Relaxed structures: Zn0.4375Cd0.5625Se/MgS0.25Se0.75 on InP(001)

Each layer is strained to the substrate's lattice, and an alloy is one quasirandom cell.

A superlattice of the two layers (Cd14Mg24S6Se42Zn10), relaxed in r2SCAN:
96
Lattice="8.3226 0 0 0 8.3226 0 0 0 35.2807" pbc="T T T"
Zn 0.026 0.076 0.612
Zn 0.03 4.081 0.618
Cd 4.13 0.009 0.677
Cd 4.107 4.148 0.708
Se 6.367 0.009 2.045
Se 1.951 0.103 2.147
Se 6.37 4.153 2.068
Se 1.926 4.049 2.194
Zn 2.003 2.051 3.637
Cd 6.291 2.067 3.68
Cd 2.005 6.258 3.654
Cd 6.324 6.257 3.656
Se 4.023 2.077 5.039
Se 0.119 1.96 5.211
Se 4.163 6.237 5.167
Se 0.002 6.357 5.359
Cd 4.105 0.041 6.731
Cd 0.034 4.112 6.721
Cd 4.094 4.113 6.727
Zn 0.035 0.043 6.758
Se 6.347 0.125 8.156
Se 1.955 0.002 8.293
Se 6.238 4.045 8.26
Se 2.052 4.163 8.397
Zn 2.018 2.056 9.683
Zn 6.315 2.057 9.671
Zn 2.008 6.268 9.689
Cd 6.315 6.275 9.669
Se 4.167 2.047 10.891
Se 4.048 6.262 11.018
Se 0.002 2.075 11.133
Se 0.116 6.246 11.257
Cd 4.12 4.109 12.52
Zn 0.036 0.037 12.559
Cd 4.112 0.043 12.577
Zn 0.032 4.123 12.558
Se 6.349 0.001 13.955
Se 6.338 4.161 13.952
Se 1.963 0.122 14.09
Se 1.979 4.032 14.069
Cd 2.055 6.231 15.53
Zn 2.041 2.082 15.569
Cd 6.275 2.076 15.569
Cd 6.276 6.248 15.565
Se 4.045 2.066 17.008
Se 0.114 2.072 17.089
Se 4.153 6.259 17.133
Se 0.016 6.254 17.191
Mg 4.138 4.127 18.534
Mg 0.084 0.025 18.628
Mg 4.075 0.038 18.594
Mg 0.025 4.14 18.576
Se 6.238 0.035 19.997
Se 6.237 4.129 20.008
S 2.083 0.02 20.054
Se 2.089 4.146 20.063
Mg 6.242 6.247 21.449
Mg 2.084 6.307 21.439
Mg 2.025 2.02 21.495
Mg 6.304 2.077 21.532
S 0.012 2.072 22.919
Se 4.156 2.074 22.916
Se 0.004 6.252 22.933
Se 4.162 6.252 22.934
Mg 0.008 4.09 24.342
Mg 4.169 0.015 24.41
Mg 0 0.073 24.356
Mg 4.163 4.15 24.398
Se 2.073 0.041 25.858
Se 6.257 0.04 25.865
Se 2.073 4.125 25.859
Se 6.258 4.122 25.866
Mg 2.09 6.245 27.277
Mg 6.241 6.249 27.291
Mg 2.097 2.082 27.404
Mg 6.236 2.072 27.421
S 0.013 2.066 28.727
Se 0.012 6.259 28.74
S 4.158 2.067 28.775
Se 4.158 6.259 28.785
Mg 0.003 4.096 30.095
Mg 0.061 0.069 30.156
Mg 4.111 0.076 30.234
Mg 4.167 4.091 30.173
S 2.047 0.038 31.598
Se 6.288 0.03 31.619
Se 2.046 4.126 31.601
Se 6.286 4.132 31.615
Mg 2.03 6.304 32.957
Mg 1.968 2.021 33.059
Mg 6.361 2.082 33.138
Mg 6.308 6.241 33.065
Se 4.142 2.085 34.365
Se 4.133 6.235 34.381
S 0.029 2.074 34.586
Se 0.051 6.244 34.602
